Relaxed structures: amorphous SiO2/HfO2 with an oxide layer of 50% B and 50% C

Each slab has the added oxide between SiO2 below and HfO2 above. Learned potentials melted, quenched and relaxed it. DFT then relaxed only its middle, for up to 12 steps.

A slab (B4C4Hf24O110Si24), relaxed in r2SCAN:
166
Lattice="10.5 0 0 0 10.5 0 0 0 30" pbc="T T F"
O 10.183 8.895 5.477
O 0.717 1.18 5.7
O 9.416 6.224 5.748
O 10.373 3.712 5.825
O 7.665 4.291 6.097
O 4.187 0.811 6.194
O 5.076 3.48 6.24
Si 9.2 7.764 6.243
Si 0.645 10.102 6.172
O 7.568 8.087 6.296
O 2.205 9.547 6.327
O 2.51 2.918 6.376
Si 9.216 4.729 6.401
Si 0.905 2.618 6.502
O 4.89 8.663 6.65
Si 3.995 2.358 6.768
Si 6.223 4.49 6.845
O 5.842 6.102 6.807
Si 3.746 9.859 6.868
Si 6.169 7.696 7.105
O 10.27 10.38 7.505
O 9.73 7.758 7.777
O 9.373 4.705 8.032
O 0.59 2.769 8.122
O 4.166 2.169 8.389
O 6.368 3.982 8.373
Si 9.988 9.17 8.519
O 3.679 10.112 8.488
O 6.127 0.39 8.67
O 6.428 7.874 8.729
Si 10.389 3.931 9.044
O 0.977 9.071 9.139
Si 4.596 0.791 9.151
O 8.571 9.499 9.196
O 8.303 1.606 9.447
Si 7.51 0.198 9.484
O 1.026 4.94 9.581
Si 6.075 4.312 9.945
O 5.987 5.882 10.249
Si 6.115 7.481 10.291
O 9.812 3.391 10.438
O 2.083 6.996 10.541
O 4.696 3.716 10.567
Si 1.387 8.464 10.591
O 4.528 0.932 10.699
Si 8.469 2.589 10.73
O 4.755 8.247 10.725
O 7.245 3.623 10.818
Si 1.48 5.555 10.999
O 7.008 10.454 10.989
O 2.482 9.416 11.275
O 7.141 7.841 11.501
O 0.091 8.37 11.575
O 2.535 4.586 11.742
Si 3.868 3.735 11.948
Si 3.837 8.815 11.916
O 8.594 1.709 12.093
O 0.294 5.841 12.077
Si 4.658 1.056 12.296
Si 7.455 0.593 12.402
O 3.593 2.251 12.562
Si 10.394 7.257 12.773
O 4.39 10.055 12.795
O 6.127 1.4 12.897
O 3.556 7.615 12.986
Si 7.588 8.217 13.031
O 4.839 4.43 13.08
O 7.968 9.812 13.226
O 8.878 7.291 13.278
O 0.649 2.451 13.993
O 0.829 7.63 14.02
O 6.483 7.932 14.169
C 0.839 1.363 14.324
B 3.57 7.735 14.332
C 4.806 4.346 14.406
O 1.015 0.247 14.642
O 8.306 2.967 15.024
O 4.64 3.242 14.996
O 4.981 5.44 14.992
O 4.178 8.755 14.999
O 2.788 6.87 15.121
B 1.541 7.584 15.172
Si 5.738 8.55 15.497
O 0.106 5.363 15.861
C 8.212 3.569 16.005
O 6.273 9.998 15.958
O 1.342 8.375 16.223
O 2.806 1.328 16.445
O 9.272 7.035 16.422
O 8.401 9.208 16.443
B 7.468 10.236 16.643
C 10.151 6.082 16.724
O 5.564 7.479 16.684
O 2.762 4.471 16.846
Hf 4.224 6.015 16.883
Hf 3.943 2.798 17.017
O 8.108 4.199 16.98
Hf 1.923 10.151 16.997
B 9.113 8.268 17.098
O 7.651 0.907 17.285
O 5.335 4.566 17.672
O 0.377 0.237 17.936
O 0.007 5.929 18.004
O 5 1.665 18.248
O 9.686 8.401 18.303
O 3.022 6.48 18.428
Hf 1.708 4.578 18.636
O 3.011 9.824 18.616
O 2.881 2.932 18.938
O 7.374 6.665 18.907
O 6.891 9.608 18.933
Hf 6.735 1.031 19.12
O 0.171 3.341 19.104
Hf 6.639 4.86 19.24
O 7.517 2.993 19.473
Hf 3.331 1.065 19.725
Hf 10.269 9.972 19.658
Hf 9.914 6.919 19.855
Hf 2.952 7.663 20.009
O 1.003 8.311 20.04
Hf 6.74 8.1 20.103
O 8.775 0.833 20.228
O 4.762 8.243 20.213
O 1.411 5.699 20.322
O 1.453 0.464 20.43
O 5.074 0.539 20.448
Hf 9.342 2.985 20.368
O 8.742 5.114 20.393
O 5.215 5.376 20.389
O 8.775 8.428 20.56
O 3.258 1.673 22.01
O 6.757 1.67 22.01
O 10.263 1.675 22.012
O 3.256 6.922 22.008
O 6.76 6.919 22.006
O 10.268 6.925 22.009
O 3.254 4.395 22.207
O 6.756 4.393 22.203
O 10.258 4.395 22.203
O 3.259 9.645 22.21
O 6.758 9.643 22.204
O 10.26 9.645 22.209
Hf 1.509 0.26 22.496
Hf 5.007 0.259 22.495
Hf 8.507 0.257 22.495
Hf 1.506 5.512 22.492
Hf 5.005 5.507 22.489
Hf 8.506 5.507 22.491
Hf 3.253 2.922 23.595
Hf 6.754 2.921 23.595
Hf 10.257 2.924 23.596
Hf 3.258 8.171 23.595
Hf 6.758 8.169 23.593
Hf 10.26 8.173 23.597
O 1.507 1.631 23.968
O 5.005 1.626 23.968
O 8.503 1.626 23.966
O 1.503 4.073 24.022
O 5.006 4.067 24.016
O 8.505 4.068 24.018
O 1.507 6.879 23.969
O 5.009 6.874 23.962
O 8.508 6.876 23.962
O 1.51 9.321 24.025
O 5.009 9.316 24.02
O 8.506 9.317 24.021

A slab (B4C4Hf24O110Si24), relaxed in r2SCAN:
166
Lattice="10.5 0 0 0 10.5 0 0 0 30" pbc="T T F"
O 1.71 0.561 5.454
O 2.025 3.406 5.581
O 2.77 6.049 5.843
O 9.518 6.581 5.833
O 8.828 3.955 5.892
O 10.242 9.147 5.927
O 4.935 7.755 5.957
O 2.35 8.626 5.961
Si 1.447 2 6.174
O 10.325 1.927 6.297
Si 1.227 9.735 6.297
O 7.623 1.511 6.402
Si 3.375 7.465 6.412
O 7.717 8.217 6.508
Si 2.111 4.739 6.557
Si 9.323 7.994 6.616
Si 8.882 2.516 6.669
Si 9.522 5.212 6.676
Si 6.15 8.318 6.928
O 5.924 9.937 7.02
O 0.576 4.932 7.056
Si 6.875 0.625 7.568
O 2.175 1.933 7.632
O 3.033 4.495 7.853
O 1.116 10.161 7.886
O 8.635 5.38 8.043
O 3.365 7.484 8.037
O 9.944 7.774 8.122
O 8.842 2.826 8.267
O 5.944 7.46 8.308
O 8.086 10.448 8.413
O 5.98 1.523 8.56
Si 1.67 0.915 8.784
Si 8.258 4.146 9.019
Si 4.543 7.228 9.127
O 6.67 3.954 9.242
Si 3.377 4.422 9.418
Si 5.806 2.657 9.693
O 4.28 3.126 9.74
Si 10.279 8.028 9.676
O 2.796 0.315 9.773
O 0.764 1.864 9.782
O 4.228 5.768 9.782
O 9.928 9.576 10.018
Si 8.497 10.288 9.955
O 2.046 4.174 10.316
O 1.301 7.833 10.254
O 4.584 8.324 10.295
O 8.914 4.296 10.458
O 9.349 7.097 10.636
O 8.588 1.192 10.744
O 7.392 9.362 10.711
Si 1.325 2.864 10.975
O 6.204 2.102 11.172
Si 2.674 0.402 11.4
O 2.359 1.924 11.829
Si 1.586 8.249 11.829
Si 4.404 8.731 11.841
Si 7.567 1.626 11.936
O 1.521 9.878 11.937
O 0.219 3.397 12.014
Si 9.236 4.048 12.015
O 4.07 10.322 11.976
O 6.18 5.451 12.152
Si 9.42 7.051 12.268
O 3.097 7.865 12.332
Si 7.237 9.203 12.327
C 5.156 5.023 12.491
O 8.214 2.935 12.658
O 9.179 5.51 12.74
O 0.422 7.543 12.708
O 5.788 8.54 12.651
O 4.133 4.596 12.829
O 7.342 0.275 12.857
O 8.359 8.149 12.864
O 6.145 4.251 15.115
O 4.342 9.59 15.122
C 4.047 0.121 15.524
O 3.676 1.186 15.865
O 9.405 3.558 15.945
O 0.802 1.37 16.246
C 5.99 4.027 16.23
O 7.726 1.417 16.59
C 9.121 4.142 16.989
Hf 9.641 1.494 17.231
O 8.791 5.346 17.255
O 5.778 0.224 17.369
O 5.833 3.758 17.364
B 6.84 1.043 17.517
O 5.232 6.34 17.488
Hf 2.203 1.686 17.592
O 2.283 3.717 17.857
O 9.162 3.394 18.128
B 4.497 7.247 18.132
O 2.172 10.22 18.183
O 9.331 10.268 18.258
O 4.717 8.497 18.542
O 0.549 1.786 18.804
O 6.998 1.459 18.902
O 3.921 1.554 18.959
O 3.539 6.585 19.034
O 7.337 6.518 19.234
B 8.72 9.55 19.183
Hf 2.21 4.936 19.342
Hf 5.585 5.325 19.264
O 0.305 5.844 19.344
Hf 5.362 10.408 19.325
Hf 8.828 5.094 19.439
O 7.348 9.468 19.412
B 2.377 9.666 19.361
O 6.979 4.061 19.878
O 1.682 8.595 19.915
O 4.118 4.172 20.013
O 9.316 8.652 20.103
O 3.481 9.875 20.2
Hf 0.26 2.146 20.735
Hf 3.593 2.341 20.727
Hf 7.463 2.274 20.678
O 9.246 3.527 20.701
O 1.773 3.556 20.684
Hf 0.317 7.363 20.704
Hf 7.271 7.848 20.712
Hf 3.811 7.892 20.734
O 5.467 6.434 21.038
O 5.574 8.943 21.013
O 5.539 1.359 21.116
O 9.019 1.034 21.181
O 2.133 6.427 21.227
O 8.994 6.36 21.21
O 1.983 1.126 21.257
O 0.275 2.308 22.842
O 3.781 2.304 22.848
O 0.28 7.554 22.838
O 3.789 7.553 22.843
O 7.296 7.56 22.847
O 7.281 2.312 22.853
O 0.285 5.026 23.04
O 3.786 5.026 23.044
O 0.282 10.281 23.032
O 3.788 10.277 23.035
O 7.286 10.281 23.043
O 7.285 5.032 23.05
Hf 2.034 0.893 23.321
Hf 5.536 0.896 23.334
Hf 9.034 0.9 23.327
Hf 2.035 6.139 23.325
Hf 5.536 6.144 23.332
Hf 9.038 6.147 23.329
Hf 0.281 3.556 24.431
Hf 3.782 3.555 24.436
Hf 7.283 3.562 24.44
Hf 0.286 8.808 24.422
Hf 3.787 8.807 24.426
Hf 7.291 8.809 24.432
O 2.026 2.259 24.797
O 5.529 2.262 24.809
O 9.034 2.266 24.805
O 2.035 7.511 24.791
O 5.541 7.512 24.802
O 9.046 7.516 24.804
O 2.037 9.953 24.846
O 2.033 4.702 24.859
O 5.53 4.705 24.864
O 9.035 4.71 24.86
O 5.536 9.953 24.856
O 9.039 9.959 24.854

A slab (B4C4Hf24O110Si24), relaxed in r2SCAN:
166
Lattice="10.5 0 0 0 10.5 0 0 0 30" pbc="T T F"
O 8.546 9.016 5.375
O 9.991 1.163 5.572
O 8.214 6.169 5.605
O 1.482 3.083 6
O 9.409 3.753 6.018
Si 7.879 7.685 6.138
Si 9.007 10.452 6.127
O 6.736 4.058 6.201
O 7.59 0.715 6.343
O 2.165 5.665 6.284
O 6.249 7.796 6.294
Si 10.462 2.546 6.361
Si 8.198 4.75 6.448
O 4.088 3.887 6.621
O 3.49 7.952 6.587
Si 2.477 4.132 6.768
O 5.176 10.099 6.81
Si 4.969 8.501 7.032
Si 5.566 3.624 7.249
Si 2.273 7.023 7.182
O 0.841 7.789 7.231
Si 6.334 0.602 7.362
O 9.816 9.944 7.452
O 5.664 2.043 7.562
O 8.616 7.689 7.576
O 10.492 2.224 7.944
Si 10.016 8.405 7.953
O 8.33 4.993 8.064
O 2.137 4.033 8.353
O 5.89 4.426 8.648
O 4.992 8.235 8.621
O 6.987 0.029 8.727
O 2.608 6.528 8.707
Si 7.31 4.896 9.329
Si 0.044 1.684 9.454
Si 2.322 5.151 9.517
O 10.082 8.268 9.539
O 0.989 0.386 9.655
O 2.597 8.978 9.846
O 8.998 1.438 9.85
Si 4.16 8.526 9.954
Si 7.679 0.538 10.095
O 7.169 6.271 10.194
O 7.905 3.855 10.439
O 0.752 2.682 10.491
O 3.554 4.7 10.453
O 1.006 5.218 10.502
O 6.509 1.401 10.806
O 4.902 9.706 10.805
Si 1.681 9.954 10.784
O 4.22 7.214 10.871
O 8.278 9.768 10.913
Si 9.534 8.732 10.988
Si 0.79 3.923 11.504
O 0.423 9.311 11.636
Si 7.543 6.629 11.754
O 8.918 7.484 11.805
O 2.714 0.079 11.899
Si 8.248 3.851 12.045
Si 3.665 4.382 12.042
O 4.811 3.221 12.119
Si 5.934 2.045 12.177
O 9.868 3.821 12.297
Si 4.243 10.079 12.254
Si 4.685 7.204 12.415
O 2.136 3.893 12.455
O 6.299 7.345 12.482
O 7.792 5.287 12.618
O 7.322 2.711 12.781
O 5.157 0.773 12.918
O 4.128 5.73 12.883
O 4.171 8.639 13.076
O 0.814 0.207 14.34
O 0.511 6.186 14.256
C 0.097 9.797 14.404
O 9.867 8.894 14.455
O 7.779 0.417 14.668
C 10.129 6.195 14.993
O 3.806 3.335 15.071
C 7.101 0.903 15.459
C 3.524 2.358 15.637
O 9.223 6.194 15.744
O 8.96 2.917 15.791
O 3.238 1.367 16.181
O 6.36 1.371 16.237
O 6.625 4.838 16.222
B 10.172 2.773 16.402
O 3.356 8.897 16.376
O 6.819 8.704 16.748
O 0.274 1.637 16.826
O 0.126 4.031 16.887
O 1.004 8.663 16.947
B 2.234 9.194 17.046
Hf 8.339 4.382 17.069
B 6.18 5.743 17.15
O 5.009 6.406 17.134
Hf 4.958 8.379 17.399
B 7.785 9.095 17.599
O 7.16 6.006 18.138
O 8.751 8.317 18.204
O 7.73 10.363 18.205
O 7.708 2.912 18.3
O 2.325 10.006 18.278
O 4.956 2.785 18.358
O 2.28 3.028 18.438
O 5.024 10.222 18.378
Hf 1.098 1.297 18.607
O 1.687 6.451 18.639
Hf 6.173 1.349 18.729
Hf 0.933 4.531 18.731
O 9.444 5.044 18.972
Hf 0.716 8.349 18.966
O 4.339 8.034 19.327
O 10.431 10.281 19.387
O 10.459 2.722 19.541
Hf 8.2 6.574 19.839
Hf 3.752 3.041 19.901
O 4.482 4.91 19.976
Hf 3.294 6.414 20.021
Hf 8.609 9.732 19.99
Hf 3.684 10.066 19.975
Hf 8.595 3.16 20.056
O 2.31 1.149 20.343
O 9.815 7.838 20.272
O 4.886 1.237 20.372
O 7.657 1.255 20.383
O 1.969 4.698 20.505
O 7.222 8.266 20.471
O 2.119 8.385 20.468
O 7.482 4.77 20.567
O 3.318 2.985 22.121
O 8.568 2.986 22.128
O 3.32 6.483 22.12
O 8.571 6.482 22.127
O 3.319 9.981 22.12
O 8.571 9.983 22.128
O 0.79 2.988 22.317
O 6.043 2.989 22.32
O 0.793 6.487 22.318
O 6.044 6.489 22.321
O 0.792 9.988 22.319
O 6.044 9.99 22.319
Hf 1.906 1.239 22.604
Hf 7.158 1.239 22.611
Hf 1.907 4.738 22.605
Hf 7.158 4.739 22.613
Hf 1.908 8.238 22.605
Hf 7.159 8.239 22.612
Hf 4.571 2.987 23.706
Hf 9.823 2.987 23.711
Hf 4.571 6.488 23.706
Hf 9.823 6.487 23.71
Hf 4.571 9.987 23.705
Hf 9.823 9.987 23.712
O 0.469 1.239 24.132
O 3.276 1.236 24.075
O 5.717 1.238 24.133
O 8.527 1.239 24.084
O 0.471 4.737 24.131
O 3.278 4.739 24.076
O 5.718 4.737 24.134
O 8.528 4.739 24.087
O 0.47 8.239 24.131
O 3.278 8.235 24.078
O 5.718 8.24 24.133
O 8.529 8.235 24.085

A slab (B4C4Hf24O110Si24), relaxed in r2SCAN:
166
Lattice="10.5 0 0 0 10.5 0 0 0 30" pbc="T T F"
O 1.194 2.421 5.419
O 9.444 0.815 5.778
O 3.773 2.955 5.844
O 1.853 4.984 5.801
O 1.628 7.661 5.896
Si 2.246 3.444 6.136
O 3.962 6.274 6.122
O 5.391 8.342 6.052
O 7.312 9.922 6.077
O 5.031 0.62 6.193
Si 0.433 1.247 6.24
O 1.341 10.381 6.197
O 9.752 8.802 6.367
Si 2.404 6.354 6.491
O 6.418 5.698 6.623
Si 0.856 8.887 6.635
Si 8.786 10.09 6.63
Si 5.823 9.786 6.666
Si 4.861 2.137 6.751
O 6.269 3.005 6.763
Si 5.295 6.881 6.766
Si 6.443 4.4 7.616
O 0.125 1.775 7.744
O 2.088 3.343 7.735
O 2.34 6.485 8.12
O 1.108 8.76 8.232
O 8.699 10.322 8.245
O 4.353 1.982 8.302
O 5.719 9.681 8.295
O 5.27 7.155 8.368
O 5.158 4.375 8.611
O 7.704 4.504 8.647
Si 0.986 2.712 8.724
Si 1.553 7.498 9.134
Si 5.941 8.342 9.224
Si 4.491 3.163 9.427
O 0.121 3.906 9.371
O 7.565 8.253 9.405
O 0.355 6.608 9.73
Si 8.339 9.672 9.727
Si 8.683 4.062 9.816
O 1.409 1.668 9.896
O 3.151 3.709 10.149
O 2.524 7.901 10.318
Si 0.257 5.254 10.537
O 7.295 0.102 10.574
O 5.488 2.732 10.594
O 8.119 2.805 10.568
O 5.188 8.479 10.588
O 9.178 5.182 10.845
O 9.581 9.411 10.763
Si 1.559 1.06 11.436
Si 6.761 3.038 11.535
O 1.266 4.683 11.582
O 2.244 10.094 11.569
Si 2.632 3.779 11.706
Si 2.464 8.478 11.845
O 0.099 0.895 12.094
O 6.797 4.535 12.097
Si 7.016 0.277 12.202
O 2.363 2.261 12.183
Si 5.342 8.373 12.196
Si 9.774 10.009 12.324
O 6.792 1.829 12.548
O 6.392 7.194 12.483
O 3.569 4.665 12.624
O 1.372 7.54 12.585
O 3.818 8.177 12.665
O 5.827 9.828 12.686
O 8.352 10.357 12.954
Si 6.704 5.775 13.246
O 10.386 9.049 13.437
B 4.493 4.407 13.62
B 0.428 7.775 13.601
O 5.307 5.432 13.984
O 4.613 3.146 14.055
O 7.998 5.868 14.129
O 0.396 3.271 14.211
O 3.236 0.211 14.261
O 0.08 6.919 14.547
O 5.962 1.522 14.993
B 5.501 2.806 15.102
C 3.223 0.927 15.169
C 0.8 3.527 15.277
Hf 9.123 6.07 15.836
B 6.828 1.001 15.926
O 4.921 7.497 15.907
O 5.785 3.683 16.046
C 4.168 6.619 16
O 3.191 1.665 16.071
O 3.377 5.769 16.104
O 1.214 3.807 16.322
O 6.742 10.237 16.374
O 8.508 4.369 16.494
O 7.654 1.786 16.71
O 1.9 7.909 16.665
O 1.739 10.143 16.678
O 8.003 7.275 16.794
C 1.462 8.999 17.107
Hf 7.051 3.641 17.613
O 10.422 5.975 17.854
O 0.039 1.741 18.089
O 5.487 1.862 18.13
O 5.611 5.555 18.092
O 0.723 8.939 18.219
Hf 6.946 0.441 18.282
Hf 1.702 0.825 18.522
Hf 1.742 6.673 18.464
Hf 6.987 7.029 18.455
O 6.157 8.924 18.485
O 2.652 5.089 19.034
O 7.876 5.107 19.011
O 2.667 2.371 19.094
O 7.798 2.366 19.134
O 3.43 7.529 19.19
O 3.385 10.407 19.317
O 8.636 10.381 19.332
Hf 9.575 1.924 19.741
Hf 4.452 5.501 19.712
Hf 9.627 5.518 19.695
O 8.581 7.474 19.692
Hf 4.433 1.885 19.759
Hf 4.669 8.974 19.804
Hf 9.873 8.959 19.828
O 5.288 3.717 20.242
O 10.437 3.737 20.209
O 0.627 7.125 20.203
O 0.574 0.262 20.252
O 5.787 0.272 20.284
O 5.735 7.118 20.309
O 4.492 1.964 21.916
O 9.742 1.965 21.915
O 4.49 5.466 21.915
O 9.74 5.467 21.913
O 4.49 8.964 21.914
O 9.741 8.967 21.913
O 1.769 1.958 22.111
O 7.019 1.959 22.112
O 1.769 5.456 22.11
O 7.019 5.457 22.113
O 1.769 8.958 22.11
O 7.019 8.958 22.11
Hf 0.656 0.208 22.399
Hf 5.906 0.207 22.398
Hf 0.656 3.708 22.399
Hf 5.906 3.709 22.4
Hf 0.657 7.208 22.397
Hf 5.906 7.208 22.399
Hf 3.242 1.957 23.501
Hf 8.493 1.958 23.5
Hf 3.241 5.457 23.5
Hf 8.493 5.458 23.499
Hf 3.242 8.956 23.499
Hf 8.492 8.958 23.499
O 2.097 0.207 23.925
O 4.538 0.209 23.871
O 7.347 0.208 23.923
O 9.788 0.213 23.872
O 2.096 3.706 23.925
O 4.537 3.712 23.872
O 7.347 3.708 23.927
O 9.788 3.713 23.869
O 2.097 7.206 23.923
O 4.537 7.212 23.872
O 7.347 7.208 23.924
O 9.788 7.213 23.87

A slab (B4C4Hf24O110Si24), relaxed in r2SCAN:
166
Lattice="10.5 0 0 0 10.5 0 0 0 30" pbc="T T F"
O 4.05 3.231 5.439
O 6.595 4.036 5.512
O 1.349 4.02 5.692
O 7.47 6.649 5.702
O 6.12 1.372 5.849
O 3.249 5.728 5.922
O 5.039 7.69 5.857
Si 5.555 2.891 6.024
O 9.084 4.483 6.111
O 6.96 9.418 6.059
Si 2.902 4.169 6.172
Si 7.578 5.099 6.276
Si 6.583 7.89 6.339
O 8.576 0.774 6.531
Si 0.034 3.964 6.676
Si 3.808 7.034 6.686
Si 7.029 0.372 6.785
O 2.605 8.134 6.796
O 0.534 10.145 7.028
O 0.008 2.388 7.064
Si 9.966 0.881 7.341
O 5.448 2.96 7.63
Si 1.488 8.949 7.682
O 2.979 3.756 7.763
O 6.995 5.216 7.812
O 0.316 5.029 7.868
O 6.71 7.757 7.963
O 4.504 6.445 8.06
O 0.514 7.755 8.238
O 6.599 0.377 8.41
Si 6.077 6.374 8.53
Si 4.164 3.02 8.587
O 2.411 9.719 8.768
O 9.461 0.794 8.87
Si 0.559 6.25 8.879
O 3.743 1.508 8.996
Si 3.377 0.083 9.7
O 1.966 6.332 9.683
Si 6.293 10.32 9.844
O 4.776 9.695 9.906
O 4.824 3.605 10.048
O 9.918 6.041 10.025
Si 9.107 0.045 10.237
O 6.021 6.468 10.165
O 7.721 9.641 10.265
O 10.41 9.681 10.599
O 6.107 1.137 10.763
O 2.474 0.24 11.048
O 8.885 1.314 11.165
Si 2.105 6.802 11.251
O 7.332 3.366 11.549
Si 5.691 3.519 11.489
Si 10.082 5.45 11.537
O 3.645 6.575 11.546
O 9.848 3.849 11.58
Si 5.232 6.459 11.617
Si 1.194 9.851 11.594
O 1.732 8.321 11.678
Si 8.763 2.699 11.955
O 1.093 5.8 12.046
B 5.769 1.079 12.08
O 5.492 4.97 12.221
O 5.239 2.264 12.523
O 9.032 6.187 12.488
O 5.618 7.708 12.64
O 8.015 8.333 12.716
O 6.031 10.403 12.754
O 0.577 0.138 12.864
O 2.176 3.028 13.164
B 8.33 7.079 13.21
Si 6.566 8.933 13.19
O 9.122 2.093 13.434
Si 10.054 0.818 13.941
C 2.202 3.725 14.097
O 3.304 10.081 14.063
O 7.867 6.691 14.438
O 9.077 10.066 14.44
O 0.902 7.89 14.661
C 3.397 0.419 14.864
O 6.702 9.19 14.855
O 2.235 4.435 15.02
O 0.385 1.348 15.188
C 0.58 7.266 15.583
O 3.516 1.261 15.653
Si 8.003 9.969 15.665
Hf 7.065 7.108 16.152
O 0.233 6.639 16.501
O 8.284 0.743 16.555
O 5.17 7.248 16.844
O 3.607 8.821 16.899
O 7.991 8.765 16.898
Hf 10.494 0.93 17.084
O 7.491 5.665 17.27
O 1.136 9.868 17.254
C 4.249 7.903 17.425
O 1.122 2.18 17.99
O 3.933 7.595 18.68
Hf 2.344 9.367 18.701
O 9.528 0.179 18.838
O 4.257 3.277 18.94
O 9.592 4.344 18.886
O 3.877 0.435 18.959
Hf 7.991 9.423 19.074
Hf 7.89 5.267 19.162
O 8.576 7.408 19.195
Hf 2.582 2.185 19.361
O 7.039 0.746 19.593
O 7.102 3.381 19.574
O 1.077 8.09 19.551
O 1.957 4.253 19.713
O 1.604 0.214 19.952
O 6.185 8.892 19.992
O 6.049 5.754 20.216
B 7.345 2.072 20.273
Hf 5.096 0.363 20.527
Hf 5.222 3.761 20.501
B 2.221 5.33 20.475
Hf 4.922 7.438 20.55
Hf 10.315 0.643 20.626
Hf 10.48 4.069 20.57
Hf 10.089 7.392 20.554
O 0.868 2.321 20.836
O 8.704 2.095 20.918
O 3.477 5.705 20.931
O 1.044 5.864 20.982
O 3.807 9.129 21.037
O 9.097 9.251 20.955
O 3.714 2.087 21.116
O 8.939 5.603 21.052
O 6.219 2.077 21.206
O 4.83 0.418 22.696
O 10.078 0.419 22.689
O 4.827 3.914 22.697
O 10.076 3.916 22.691
O 4.825 7.412 22.69
O 10.074 7.414 22.685
O 2.3 0.417 22.89
O 7.547 0.414 22.887
O 2.297 3.915 22.89
O 7.546 3.913 22.889
O 2.293 7.415 22.879
O 7.545 7.414 22.879
Hf 3.414 2.167 23.181
Hf 8.662 2.164 23.174
Hf 3.411 5.667 23.174
Hf 8.661 5.665 23.168
Hf 3.411 9.164 23.172
Hf 8.661 9.164 23.166
Hf 0.824 0.414 24.277
Hf 6.075 0.412 24.281
Hf 0.822 3.915 24.279
Hf 6.074 3.913 24.282
Hf 0.822 7.415 24.271
Hf 6.074 7.412 24.274
O 10.024 5.67 24.647
O 4.777 9.163 24.646
O 10.026 9.166 24.642
O 1.967 2.165 24.704
O 4.776 2.167 24.66
O 7.219 2.161 24.7
O 10.025 2.167 24.651
O 1.966 5.668 24.698
O 4.775 5.668 24.652
O 7.219 5.665 24.696
O 1.968 9.162 24.696
O 7.22 9.16 24.696

A slab (B4C4Hf24O110Si24), relaxed in r2SCAN:
166
Lattice="10.5 0 0 0 10.5 0 0 0 30" pbc="T T F"
O 5.556 5.339 5.499
O 2.915 6.08 5.526
O 3.831 10.454 5.538
O 4.749 7.971 5.619
O 6.627 9.704 5.642
O 1.243 9.675 5.773
Si 4.431 6.442 6.004
O 9.223 9.119 6.041
O 7.293 3.114 6.051
Si 5.069 9.499 6.078
O 1.045 4.351 6.159
O 0.517 7.113 6.158
Si 2.395 0.167 6.336
O 1.891 1.73 6.391
Si 1.555 5.878 6.415
O 9.864 2.401 6.462
Si 6.113 4.17 6.497
Si 0.204 8.68 6.549
Si 7.862 9.688 6.719
Si 0.844 2.901 6.896
Si 8.362 2.306 7.028
O 4.822 3.277 6.969
O 8.015 0.734 7.207
O 4.457 6.346 7.618
O 5.171 9.845 7.677
O 6.718 4.893 7.836
O 2.683 10.059 7.823
O 7.599 8.615 7.934
O 1.917 5.953 7.996
O 0.293 8.938 8.156
Si 4.509 2.993 8.549
O 8.348 3.036 8.499
O 0.941 3.118 8.509
O 3.85 1.557 8.748
Si 3.371 5.82 8.681
Si 4.021 10.445 8.659
Si 7.117 3.914 9.079
O 3.652 4.265 9.098
O 5.902 2.881 9.354
Si 7.396 8.277 9.489
Si 0.55 9.209 9.73
O 3.401 6.832 9.914
O 6.24 7.187 9.895
Si 0.784 3.266 10.125
O 4.408 9.864 10.093
O 8.695 7.597 10.23
O 1.771 10.215 10.204
O 9.803 10.171 10.221
O 7.119 9.67 10.255
O 7.226 4.778 10.422
O 0.854 7.743 10.387
O 9.945 2.435 10.592
O 0.715 4.859 10.562
O 1.997 2.389 10.835
Si 6.409 6.034 11.065
Si 9.727 0.957 11.25
Si 0.829 6.359 11.282
Si 1.926 0.843 11.395
Si 3.655 6.813 11.509
O 4.926 5.803 11.697
Si 4.398 9.81 11.704
Si 7.366 10.025 11.816
O 8.261 0.886 11.945
Si 8.669 7.407 11.878
O 2.235 6.308 12.125
O 3.99 8.287 12.107
O 3.27 0.398 12.197
O 0.526 0.753 12.241
O 7.379 6.513 12.255
O 10.046 6.642 12.258
O 5.841 10.173 12.379
O 8.313 8.874 12.504
O 4.787 3.114 13.626
C 3.702 2.813 13.893
O 2.61 2.509 14.162
O 4.178 9.801 15.018
O 2.243 8.514 15.063
C 3.205 9.139 15.079
O 10.057 0.076 15.198
C 9.33 0.936 15.438
O 8.623 1.844 15.645
O 7.827 6.593 15.578
O 7.184 4.306 15.998
B 7.914 5.421 16.225
O 7.168 9.113 16.357
O 5.858 1.407 16.496
O 3.444 3.379 16.968
Hf 5.606 10.007 16.971
C 3.258 2.255 17.129
Hf 6.964 2.817 17.227
Hf 8.19 7.703 17.236
O 3.048 1.121 17.282
O 8.749 5.532 17.379
O 4.205 8.703 17.506
O 9.924 8.634 17.614
O 8.925 0.273 18.09
B 9.939 9.839 18.175
O 8.548 2.985 18.5
O 5.872 3.232 18.783
O 0.939 5.72 18.758
O 6.982 7.372 18.786
O 5.965 10.06 18.926
O 0.478 10.358 18.991
Hf 9.674 4.855 19.054
O 0.442 3.098 19.179
Hf 4.412 8.374 19.417
Hf 9.644 1.554 19.492
O 4.531 6.401 19.629
O 9.49 6.731 19.93
O 2.478 8.183 20.004
O 3.598 10.382 20.241
O 3.215 2.185 20.271
O 7.928 4.853 20.413
B 4.201 5.398 20.444
Hf 1.088 6.692 20.445
B 4.057 1.155 20.484
Hf 6.721 3.308 20.529
O 7.957 1.526 20.645
Hf 7.624 7.023 20.611
Hf 1.702 3.375 20.724
O 2.872 5.08 20.704
Hf 1.563 9.957 20.668
Hf 6.891 10.201 20.698
O 8.277 8.898 20.765
O 0.493 1.39 21.125
O 5.316 1.385 21.064
O 5.232 4.711 21.121
O 5.655 8.513 21.128
O 0.267 4.845 21.179
O 0.367 8.512 21.227
O 1.481 3.194 22.793
O 6.731 3.194 22.791
O 1.482 6.695 22.795
O 6.732 6.696 22.793
O 1.485 10.189 22.798
O 6.733 10.192 22.794
O 4.205 3.202 22.987
O 9.454 3.193 22.985
O 4.203 6.705 22.989
O 9.455 6.697 22.989
O 4.205 10.2 22.988
O 9.456 10.194 22.988
Hf 0.07 1.445 23.276
Hf 5.32 1.45 23.275
Hf 0.069 4.946 23.276
Hf 5.319 4.953 23.275
Hf 0.073 8.446 23.28
Hf 5.322 8.451 23.277
Hf 2.734 3.201 24.377
Hf 7.982 3.194 24.376
Hf 2.734 6.701 24.381
Hf 7.985 6.695 24.378
Hf 2.737 10.198 24.382
Hf 7.985 10.194 24.378
O 6.687 1.448 24.75
O 6.688 4.949 24.749
O 9.129 1.444 24.8
O 1.439 1.45 24.751
O 3.88 1.452 24.8
O 9.129 4.943 24.799
O 1.438 4.951 24.751
O 3.88 4.952 24.801
O 1.443 8.445 24.756
O 6.692 8.446 24.751
O 9.134 8.446 24.806
O 3.886 8.453 24.808
